Relaxed surfaces of Cd4ZnTe5 (R3m)

Miller indices refer to the conventional cell with roughly a = 4.6 Å, c = 56.7 Å. A slab's termination, or an adsorbate's site, needn't be the most stable one. Unless it was free, the lattice is the bulk crystal's, which may come from another functional.

A (11-20) slab (20 Cd, 25 Te and 5 Zn atoms), relaxed in r2SCAN+rVV10:
50
Lattice="7.8683 0 0 2.6228 18.6461 0 0 0 23.4655" pbc="T T F"
Te 5.184 0.958 6.87
Te 2.574 4.85 6.932
Te 5.202 11.96 6.903
Te 2.58 15.8 6.875
Te 7.901 8.172 7.298
Cd 4.919 3.59 7.68
Cd 4.947 14.605 7.678
Cd 10.189 18.438 7.667
Cd 7.572 10.871 7.792
Zn 2.361 7.213 7.945
Cd 4.063 0.1 9.295
Cd 1.426 3.917 9.318
Cd 4.093 11.126 9.349
Cd 9.344 15.002 9.328
Te 1.409 1.078 9.428
Te 6.662 15.906 9.425
Te 6.624 4.819 9.481
Zn 6.668 7.471 9.512
Te 9.334 12.165 9.478
Te 4.069 8.287 9.588
Cd 0.109 0.106 11.733
Te 5.279 0.968 11.733
Cd 5.297 3.792 11.733
Te 2.655 4.813 11.733
Zn 2.698 7.47 11.733
Te 7.966 8.269 11.733
Cd 8.002 11.12 11.733
Te 5.343 12.091 11.733
Cd 5.369 14.931 11.733
Te 2.711 15.914 11.733
Te 4.069 8.287 13.878
Te 1.409 1.078 14.038
Te 6.624 4.819 13.984
Zn 6.668 7.471 13.954
Te 9.334 12.165 13.988
Te 6.662 15.906 14.04
Cd 1.426 3.917 14.148
Cd 4.093 11.126 14.116
Cd 9.344 15.002 14.138
Cd 4.063 0.1 14.17
Zn 2.361 7.213 15.52
Cd 7.572 10.871 15.673
Cd 4.919 3.59 15.785
Cd 4.947 14.605 15.787
Cd 10.189 18.438 15.798
Te 7.901 8.172 16.168
Te 2.574 4.85 16.533
Te 5.184 0.958 16.595
Te 5.202 11.96 16.562
Te 2.58 15.8 16.591

A (0 1 -1 20) slab (20 Cd, 25 Te and 5 Zn atoms), relaxed in r2SCAN+rVV10 with the first 10 atoms held:
50
Lattice="4.5428 0 0 0 32.1802 0 0 0 23.7755" pbc="T T F"
Te 0 30.516 11.749
Cd 2.271 3.177 11.769
Te 0 4.827 11.827
Cd 2.271 9.664 11.841
Te 0 11.312 11.895
Cd 2.271 16.148 11.909
Zn 2.271 29.012 11.897
Te 0 17.796 11.964
Cd 2.271 22.633 11.977
Te 0 24.277 12.026
Te 0 11.513 7.015
Te 0 18.014 7.071
Te 0 24.472 7.119
Te 0 30.916 7.183
Te 0 4.489 7.256
Cd 2.271 10.158 7.799
Cd 2.271 16.662 7.858
Cd 2.271 23.133 7.919
Cd 2.271 29.549 7.94
Zn 2.271 3.389 8.011
Cd 0 6.308 9.395
Te 2.271 8.001 9.524
Cd 0 12.841 9.483
Zn 0 32.071 9.538
Te 2.271 1.355 9.624
Te 2.271 14.529 9.612
Cd 0 19.321 9.551
Cd 0 25.782 9.602
Te 2.271 21.009 9.693
Te 2.271 27.467 9.749
Te 2.271 27.359 13.974
Te 2.271 1.555 14.085
Te 2.271 7.988 14.108
Zn 0 25.892 14.13
Te 2.271 14.479 14.185
Cd 0 32.049 14.169
Cd 0 6.301 14.273
Cd 0 12.801 14.349
Te 2.271 21.077 14.334
Cd 0 19.372 14.383
Zn 2.271 23.28 15.715
Cd 2.271 29.405 15.842
Cd 2.271 3.629 15.904
Cd 2.271 10.07 15.921
Cd 2.271 16.598 15.96
Te 0 24.468 16.338
Te 0 4.962 16.732
Te 0 30.728 16.655
Te 0 11.394 16.766
Te 0 17.925 16.786

A (11-23) slab (20 Cd, 25 Te and 5 Zn atoms), relaxed in r2SCAN+rVV10 with the first 18 atoms held:
50
Lattice="7.8683 0 0 -1.3114 18.7839 0 0 0 25.3124" pbc="T T F"
Cd 5.246 3.236 10.828
Te 2.623 4.221 10.948
Zn 2.623 6.84 11.267
Te 0 7.585 11.358
Cd 0 10.386 11.699
Te 5.246 11.383 11.821
Cd 5.246 14.176 12.161
Te 2.623 15.167 12.282
Cd 2.623 17.96 12.622
Te 1.311 0.168 12.743
Cd 1.311 2.961 13.083
Te 6.557 3.947 13.203
Zn 6.557 6.566 13.522
Te 3.934 7.311 13.613
Cd 3.934 10.111 13.954
Te 1.311 11.108 14.076
Cd 1.311 13.901 14.416
Te 6.557 14.893 14.537
Te 4.955 11.905 7.008
Te 2.351 15.701 7.423
Te 1.123 0.651 7.913
Cd -0.544 11.8 8.136
Cd 4.693 14.48 8.128
Te 6.369 4.37 8.471
Cd 2.2 18.241 8.567
Cd 0.9 3.16 9.076
Te 3.853 7.709 9.083
Cd 4.181 10.422 9.377
Zn 6.147 6.636 9.647
Te 1.559 11.731 9.719
Cd 1.386 14.62 9.83
Te 6.53 15.432 9.966
Cd -1.23 18.309 10.268
Te 5.262 0.413 10.462
Cd 6.604 17.713 15.017
Te 3.958 18.71 14.979
Te 2.633 3.688 15.428
Cd 5.284 2.743 15.49
Te 0.062 7.019 15.744
Cd -0.528 9.73 15.692
Zn 2.748 6.342 15.855
Cd 4.795 13.401 16.085
Te 4.946 10.7 16.543
Cd 2.222 17.217 16.544
Te 2.41 14.494 16.945
Cd 0.924 2.22 17.034
Zn 6.061 5.819 17.257
Te -0.136 18.279 17.508
Te 6.452 3.345 17.942
Te 3.972 7.026 17.949

A (11-26) slab (20 Cd, 25 Te and 5 Zn atoms), relaxed in r2SCAN+rVV10 with the first 19 atoms held:
50
Lattice="7.8683 0 0 2.6228 19.1915 0 0 0 25.147" pbc="T T F"
Te 6.557 4.132 10.534
Cd 5.246 14.412 10.701
Te 2.623 15.383 10.938
Zn 6.557 6.695 11.159
Te 3.934 7.424 11.337
Cd 2.623 18.116 11.604
Te 7.868 19.087 11.84
Cd 3.934 10.166 12.004
Te 9.18 11.141 12.242
Cd 5.246 2.629 12.506
Te 2.623 3.594 12.741
Cd 9.18 13.874 12.908
Te 6.557 14.845 13.144
Zn 2.623 6.157 13.366
Te 7.868 6.887 13.543
Cd 6.557 17.579 13.81
Te 3.934 18.55 14.047
Cd 7.868 9.628 14.211
Te 5.246 10.603 14.449
Te 4.943 0.961 7.132
Te 8.878 12.203 7.515
Te 2.408 4.663 8.011
Cd 7.319 0.714 8.21
Te 6.283 15.817 8.419
Cd 3.397 11.888 8.546
Cd 4.748 3.376 8.594
Cd 8.648 14.584 9.017
Te 7.766 7.813 9.073
Cd 6.787 18.394 9.318
Zn 2.205 6.747 9.529
Cd 8.162 10.459 9.721
Te 1.546 0.469 9.78
Te 5.483 11.633 10.121
Cd 1.396 3.318 10.272
Cd 1.329 2.101 14.872
Te 6.564 3.076 14.903
Te 2.661 14.22 15.331
Cd 5.404 13.367 15.403
Cd 9.993 16.941 15.481
Te 3.982 6.344 15.621
Zn 6.652 5.672 15.651
Cd 3.422 9.061 15.889
Cd 4.85 1.405 16.301
Te 7.601 17.84 16.424
Te 8.9 9.918 16.82
Cd 8.621 12.667 16.806
Zn 2.105 4.971 16.969
Te 2.52 2.434 17.351
Te 7.871 6.04 17.817
Te 6.492 13.959 17.79
